Relaxed crystal structures

Y12Ga3O5 (Ia-3d), relaxed in r2SCAN:
{"group": "Ia-3d", "cell": {"a": 15.279}, "sites": [["Y", "96h", 0.0367, 0.0527, 0.65], ["Ga", "24c", 0.125, 0, 0.25], ["O", "16a", 0, 0, 0], ["O", "24d", 0.375, 0, 0.25]]}

YBiO (P4/nmm), relaxed in r2SCAN:
{"group": "P4/nmm", "origin": 1, "cell": {"a": 4.229, "c": 7.26}, "sites": [["O", "2a", 0, 0, 0], ["Y", "2c", 0, 0.5, 0.1247], ["Bi", "2c", 0, 0.5, 0.5677]]}

PbYO (P4/nmm), relaxed in r2SCAN:
{"group": "P4/nmm", "origin": 1, "cell": {"a": 4.015, "c": 7.823}, "sites": [["O", "2a", 0, 0, 0], ["Y", "2c", 0, 0.5, 0.1314], ["Pb", "2c", 0, 0.5, 0.589]]}

Y2Pb3O2 (I4/mmm), relaxed in r2SCAN:
{"group": "I4/mmm", "cell": {"a": 4.112, "c": 18.274}, "sites": [["O", "4d", 0, 0.5, 0.25], ["Y", "4e", 0, 0, 0.1956], ["Pb", "4e", 0, 0, 0.4164], ["Pb", "2a", 0, 0, 0]]}

Ti2Ga2O (R-3m), relaxed in r2SCAN:
{"group": "R-3m", "cell": {"a": 2.945, "c": 27.319}, "sites": [["O", "3a", 0, 0, 0], ["Ti", "6c", 0, 0, 0.3792], ["Ga", "6c", 0, 0, 0.2083]]}

Ti2Ga2O (P63/mmc), relaxed in r2SCAN:
{"group": "P6_3/mmc", "cell": {"a": 2.968, "c": 18.326}, "sites": [["O", "2a", 0, 0, 0], ["Ti", "4f", "1/3", "2/3", 0.0676], ["Ga", "4f", "1/3", "2/3", 0.6827]]}

YIn2O2 (P-3m1), relaxed in r2SCAN:
{"group": "P-3m1", "cell": {"a": 3.431, "c": 9.866}, "sites": [["Y", "1a", 0, 0, 0], ["O", "2d", "1/3", "2/3", 0.112], ["In", "2d", "1/3", "2/3", 0.3386]]}

YIn2O2 (R-3m), relaxed in r2SCAN:
{"group": "R-3m", "cell": {"a": 3.426, "c": 29.778}, "sites": [["Y", "3a", 0, 0, 0], ["O", "6c", 0, 0, 0.3704], ["In", "6c", 0, 0, 0.4454]]}

ScGa2O2 (R-3m), relaxed in r2SCAN:
{"group": "R-3m", "cell": {"a": 3.104, "c": 27.151}, "sites": [["Sc", "3a", 0, 0, 0], ["O", "6c", 0, 0, 0.3732], ["Ga", "6c", 0, 0, 0.4477]]}

Y2SbO2 (I4/mmm), relaxed in r2SCAN:
{"group": "I4/mmm", "cell": {"a": 3.841, "c": 13.294}, "sites": [["Y", "4e", 0, 0, 0.3336], ["O", "4d", 0, 0.5, 0.25], ["Sb", "2a", 0, 0, 0]]}

PbY2O2 (I4/mmm), relaxed in r2SCAN:
{"group": "I4/mmm", "cell": {"a": 3.822, "c": 14.133}, "sites": [["Y", "4e", 0, 0, 0.329], ["O", "4d", 0, 0.5, 0.25], ["Pb", "2a", 0, 0, 0]]}

Y2BiO2 (P-3m1), relaxed in r2SCAN:
{"group": "P-3m1", "cell": {"a": 3.803, "c": 7.789}, "sites": [["Bi", "1a", 0, 0, 0], ["Y", "2d", "1/3", "2/3", 0.3161], ["O", "2d", "1/3", "2/3", 0.6121]]}

Y2BiO2 (Amm2), relaxed in r2SCAN:
{"group": "Amm2", "cell": {"a": 3.967, "b": 3.857, "c": 13.964}, "sites": [["O", "2a", 0, 0, -0.0099], ["O", "2b", 0.5, 0, 0.5], ["Y", "2a", 0, 0, 0.5762], ["Y", "2b", 0.5, 0, 0.9219], ["Bi", "2b", 0.5, 0, 0.2299]]}
